Relaxed structures from a DFT study of an SnS-type monolayer of SnSe; at +1% biaxial strain

They can include metastable forms, forms that only their symmetry keeps from distorting, and reference structures, such as a clean host or a free molecule. Many lattices were held, and may come from another functional.

A free-standing sheet (2 Se and 2 Sn atoms), relaxed in r2SCAN+rVV10:
4
Lattice="4.5261 0 0 0 4.2175 0 0 0 17" pbc="T T F"
Sn 2.468 2.109 7.12
Se 0.205 0 7.22
Se 2.468 2.109 9.78
Sn 0.205 0 9.88

A free-standing sheet (2 Se and 2 Sn atoms), relaxed in r2SCAN+rVV10:
4
Lattice="4.5261 0 0 0 4.2175 0 0 0 17" pbc="T T F"
Sn 2.668 2.109 7.032
Se 0.006 0 7.263
Se 2.269 2.109 9.695
Sn 0.405 0 9.926

A free-standing sheet (2 Se and 2 Sn atoms), relaxed in r2SCAN+rVV10:
4
Lattice="4.5261 0 0 0 4.2175 0 0 0 17" pbc="T T F"
Sn 2.179 2.109 7.055
Se 0.235 0 7.268
Se 2.439 2.109 9.732
Sn 0.495 0 9.945

A free-standing sheet (2 Se and 2 Sn atoms), relaxed in r2SCAN+rVV10:
4
Lattice="4.5261 0 0 0 4.2175 0 0 0 17" pbc="T T F"
Sn 2.468 2.238 7.1
Se 0.205 4.088 7.242
Se 2.468 1.979 9.758
Sn 0.205 0.13 9.9

A free-standing sheet (2 Se and 2 Sn atoms), relaxed in r2SCAN+rVV10 while held at one point of the path of reversal:
4
Lattice="4.5261 0 0 0 4.2175 0 0 0 17" pbc="T T F"
Sn 2.181 2.105 7.038
Se 0.235 0.002 7.243
Se 2.439 2.111 9.715
Sn 0.492 4.217 9.92

A free-standing sheet (2 Se and 2 Sn atoms), relaxed in r2SCAN:
4
Lattice="4.6547 0 0 0 4.1996 0 0 0 17" pbc="T T F"
Sn 2.538 2.1 7.138
Se 0.211 0 7.212
Se 2.538 2.1 9.788
Sn 0.211 0 9.862

A free-standing sheet (2 Se and 2 Sn atoms), relaxed in r2SCAN:
4
Lattice="4.6547 0 0 0 4.1996 0 0 0 17" pbc="T T F"
Sn 2.777 2.1 7.029
Se 4.627 0 7.273
Se 2.3 2.1 9.685
Sn 0.45 0 9.93

A free-standing sheet (2 Se and 2 Sn atoms), relaxed in r2SCAN:
4
Lattice="4.6547 0 0 0 4.1996 0 0 0 17" pbc="T T F"
Sn 2.165 2.1 7.04
Se 0.26 0 7.279
Se 2.489 2.1 9.721
Sn 0.585 0 9.96

A free-standing sheet (2 Se and 2 Sn atoms), relaxed in r2SCAN:
4
Lattice="4.6547 0 0 0 4.1996 0 0 0 17" pbc="T T F"
Sn 2.538 2.252 7.112
Se 0.211 4.048 7.241
Se 2.538 1.948 9.759
Sn 0.211 0.152 9.888

A free-standing sheet (2 Se and 2 Sn atoms), relaxed in r2SCAN while held at one point of the path of reversal:
4
Lattice="4.6547 0 0 0 4.1996 0 0 0 17" pbc="T T F"
Sn 2.163 2.099 7.018
Se 0.26 0 7.259
Se 2.49 2.1 9.699
Sn 0.587 0 9.941

A free-standing sheet (2 Se and 2 Sn atoms), relaxed in PBEsol:
4
Lattice="4.2788 0 0 0 4.2796 0 0 0 17" pbc="T T F"
Se 0.133 0.01 7.147
Sn 2.394 2.129 7.139
Se 2.273 2.149 9.822
Sn 0.255 4.271 9.83

A free-standing sheet (2 Se and 2 Sn atoms), relaxed in PBEsol:
4
Lattice="4.2788 0 0 0 4.2796 0 0 0 17" pbc="T T F"
Se 0.194 0 7.157
Sn 2.334 2.14 7.16
Sn 0.194 0 9.84
Se 2.334 2.14 9.843

A free-standing sheet (2 Se and 2 Sn atoms), relaxed in PBEsol:
4
Lattice="4.2788 0 0 0 4.2796 0 0 0 17" pbc="T T F"
Sn 2.333 2.202 7.155
Se 0.194 4.217 7.162
Sn 0.194 0.063 9.845
Se 2.333 2.077 9.838

A free-standing sheet (2 Se and 2 Sn atoms), relaxed in PBEsol while held at one point of the path of reversal:
4
Lattice="4.2788 0 0 0 4.2796 0 0 0 17" pbc="T T F"
Sn 2.332 2.203 7.138
Se 0.194 4.218 7.147
Sn 0.195 0.06 9.83
Se 2.333 2.078 9.822

A free-standing sheet (2 Se and 2 Sn atoms), relaxed in LDA:
4
Lattice="4.2394 0 0 0 4.2401 0 0 0 17" pbc="T T F"
Sn 2.366 2.111 7.133
Se 0.136 0.011 7.156
Se 2.257 2.132 9.802
Sn 0.249 4.226 9.825

A free-standing sheet (2 Se and 2 Sn atoms), relaxed in LDA:
4
Lattice="4.2394 0 0 0 4.2401 0 0 0 17" pbc="T T F"
Se 0.192 0 7.173
Sn 2.312 2.12 7.158
Sn 0.192 0 9.842
Se 2.312 2.12 9.827

A free-standing sheet (2 Se and 2 Sn atoms), relaxed in LDA:
4
Lattice="4.2394 0 0 0 4.2401 0 0 0 17" pbc="T T F"
Sn 2.312 2.178 7.154
Se 0.192 4.182 7.177
Sn 0.192 0.058 9.846
Se 2.312 2.062 9.823

A free-standing sheet (2 Se and 2 Sn atoms), relaxed in LDA while held at one point of the path of reversal:
4
Lattice="4.2394 0 0 0 4.2401 0 0 0 17" pbc="T T F"
Sn 2.311 2.167 7.134
Se 0.192 4.19 7.155
Sn 0.193 0.051 9.824
Se 2.312 2.071 9.803
